Relaxed structures: R-3m MoB2(01-12) on P-3m1 HfS2(0001)

2 cells of MoB2(01-12) on 4 of HfS2(0001), with [2-1-10] along [1-100]; the film is strained by +4.5% and +1.1% in the plane and −1.1% along its normal. The learned potential PET-MAD placed the film on the substrate, for up to three pairs of terminations. DFT then relaxed up to 6 Å on each side of the interface, with the rest of the substrate held and the rest of the film rigid, and the same atoms of each slab alone.

The interface (40 B, 16 Hf, 20 Mo and 32 S atoms), relaxed in r2SCAN+rVV10:
108
Lattice="0 6.287 0 -7.2596 0 0 0 0 48" pbc="T T F"
S -5.446 1.04 6.962
S -1.817 1.04 6.962
S -3.632 4.183 6.962
S -0.002 4.183 6.962
Hf -5.45 3.13 8.397
Hf -1.82 3.13 8.397
Hf -3.635 6.273 8.397
Hf -0.005 6.273 8.397
S -3.633 2.088 9.832
S -0.003 2.088 9.832
S -5.448 5.232 9.832
S -1.818 5.232 9.832
S -5.445 1.048 12.843
S -1.815 1.048 12.843
S -3.63 4.191 12.843
S 0 4.191 12.843
Hf -3.63 0 14.279
Hf 0 0 14.279
Hf -5.445 3.143 14.279
Hf -1.815 3.143 14.279
S -3.63 2.096 15.715
S 0 2.096 15.715
S -5.445 5.239 15.715
S -1.815 5.239 15.715
S -5.445 1.048 18.728
S -1.815 1.048 18.728
S -3.63 4.191 18.728
S 0 4.191 18.728
Hf -3.63 0 20.164
Hf 0 0 20.164
Hf -5.445 3.143 20.164
Hf -1.815 3.143 20.164
S -3.63 2.096 21.6
S 0 2.096 21.6
S -5.445 5.239 21.6
S -1.815 5.239 21.6
S -1.795 1.001 24.506
S -3.666 4.152 24.534
S -5.469 1.099 24.584
S -7.21 4.172 24.554
Hf -1.803 3.108 25.891
Hf -3.661 6.279 25.901
Hf -7.239 6.279 25.99
Hf -5.443 3.191 26.081
S -1.842 5.208 27.343
S -3.539 2.062 27.44
S -0.083 2.083 27.532
S -5.431 5.28 27.454
Mo -1.904 2.155 29.584
Mo -1.871 5.287 29.742
B -3.505 0.585 30.011
B -3.516 3.708 30.011
B -6.996 5.29 30.434
B -7.01 2.146 30.485
B -3.903 2.146 30.639
B -3.893 5.29 30.614
B -0.482 0.567 30.678
B -0.481 3.724 30.682
Mo -5.5 0.579 31.299
Mo -5.5 3.705 31.302
Mo -2.461 0.61 32.052
Mo -2.459 3.68 32.052
B -4.178 2.144 32.463
B -4.159 5.289 32.462
B -0.308 0.573 32.606
B -0.309 3.711 32.609
B -1.127 2.143 33.238
B -1.123 5.287 33.227
B -4.438 0.571 33.299
B -4.437 3.718 33.299
Mo -6.198 2.14 33.755
Mo -6.199 5.284 33.751
Mo -3.125 2.149 34.527
Mo -3.125 5.292 34.527
B -4.866 0.57 34.988
B -4.866 3.713 34.988
B -0.951 2.131 35.058
B -0.951 5.274 35.058
B -1.776 0.576 35.734
B -1.776 3.719 35.734
B -5.125 2.142 35.806
B -5.125 5.286 35.806
Mo -6.862 0.564 36.267
Mo -6.862 3.707 36.267
Mo -3.787 0.571 37.044
Mo -3.787 3.715 37.044
B -5.536 2.139 37.498
B -5.536 5.283 37.498
B -1.596 0.568 37.554
B -1.596 3.711 37.554
B -2.416 2.139 38.196
B -2.416 5.283 38.196
B -5.791 0.568 38.339
B -5.791 3.712 38.339
Mo -0.248 2.14 38.74
Mo -0.248 5.283 38.74
Mo -4.456 2.142 39.492
Mo -4.456 5.285 39.492
B -2.232 2.139 40.121
B -2.232 5.282 40.121
B -6.06 0.569 40.175
B -6.06 3.712 40.175
B -2.949 0.565 40.358
B -2.949 3.709 40.358
B -6.465 2.141 40.816
B -6.465 5.284 40.816
Mo -0.805 0.567 41.075
Mo -0.805 3.71 41.075

The strained slab of R-3m MoB2(01-12) alone (40 B and 20 Mo atoms), relaxed in r2SCAN+rVV10:
60
Lattice="0 6.287 0 -7.2596 0 0 0 0 25.6" pbc="T T F"
Mo -1.861 2.135 7.194
Mo -1.861 5.279 7.194
B -3.532 0.564 7.341
B -3.533 3.707 7.341
B -6.975 2.135 7.853
B -3.934 2.135 7.941
B -6.975 5.279 7.853
B -3.934 5.279 7.941
B -0.434 0.564 8.057
B -0.434 3.707 8.057
Mo -5.492 0.563 8.701
Mo -5.492 3.706 8.701
Mo -2.426 0.564 9.46
Mo -2.427 3.707 9.46
B -4.159 2.136 9.848
B -4.159 5.279 9.848
B -0.284 0.562 10.021
B -0.284 3.706 10.021
B -1.104 2.135 10.637
B -1.104 5.279 10.637
B -4.41 0.564 10.693
B -4.41 3.708 10.693
Mo -6.172 2.132 11.154
Mo -6.172 5.277 11.154
Mo -3.102 2.141 11.929
Mo -3.102 5.285 11.929
B -4.843 0.562 12.389
B -4.843 3.706 12.389
B -0.928 2.123 12.459
B -0.928 5.267 12.459
B -1.752 0.568 13.135
B -1.752 3.711 13.135
B -5.101 2.135 13.207
B -5.101 5.278 13.207
Mo -6.839 0.556 13.668
Mo -6.839 3.699 13.668
Mo -3.763 0.564 14.445
Mo -3.763 3.707 14.445
B -5.512 2.132 14.9
B -5.512 5.275 14.9
B -1.572 0.56 14.955
B -1.572 3.703 14.955
B -2.393 2.131 15.597
B -2.393 5.275 15.597
B -5.767 0.561 15.74
B -5.767 3.704 15.74
Mo -0.224 2.132 16.141
Mo -0.224 5.276 16.141
Mo -4.433 2.134 16.894
Mo -4.433 5.277 16.894
B -2.209 2.131 17.523
B -2.209 5.275 17.523
B -6.037 0.561 17.576
B -6.037 3.705 17.576
B -2.926 0.557 17.759
B -2.926 3.701 17.759
B -6.441 2.133 18.218
B -6.441 5.277 18.218
Mo -0.781 0.559 18.476
Mo -0.781 3.702 18.476
